Relaxed surfaces of V2O5 (P4/nmm)

Miller indices refer to the conventional cell with roughly a = 6.4 Å, c = 4.5 Å. A slab's termination, or an adsorbate's site, needn't be the most stable one. Unless it was free, the lattice is the bulk crystal's, which may come from another functional.

A (001) slab (30 O and 12 V atoms), relaxed in r2SCAN:
42
Lattice="6.4902 0 0 0 6.4902 0 0 0 25.1104" pbc="T T F"
O 4.868 0.2 7.311
O 1.623 1.623 7.289
O 4.868 3.045 7.311
O 0.2 4.868 7.311
O 3.045 4.868 7.311
V 4.868 4.868 7.767
V 4.868 1.623 8.271
V 1.623 4.868 8.271
V 1.623 1.623 8.853
O 3.469 1.623 9.247
O 6.267 1.623 9.247
O 1.623 3.469 9.247
O 1.623 6.267 9.247
O 4.868 4.868 9.344
O 1.623 1.623 11.537
O 4.868 0.212 11.589
O 4.868 3.033 11.589
O 0.212 4.868 11.589
O 3.033 4.868 11.589
V 4.868 4.868 11.994
V 4.868 1.623 12.555
V 1.623 4.868 12.555
V 1.623 1.623 13.116
O 3.457 1.623 13.521
O 6.278 1.623 13.521
O 1.623 3.457 13.521
O 1.623 6.278 13.521
O 4.868 4.868 13.574
O 1.623 1.623 15.766
O 4.868 0.223 15.864
O 4.868 3.022 15.864
O 0.223 4.868 15.864
O 3.022 4.868 15.864
V 4.868 4.868 16.257
V 4.868 1.623 16.839
V 1.623 4.868 16.839
V 1.623 1.623 17.343
O 3.445 1.623 17.8
O 6.29 1.623 17.8
O 1.623 3.445 17.8
O 4.868 4.868 17.822
O 1.623 6.29 17.8
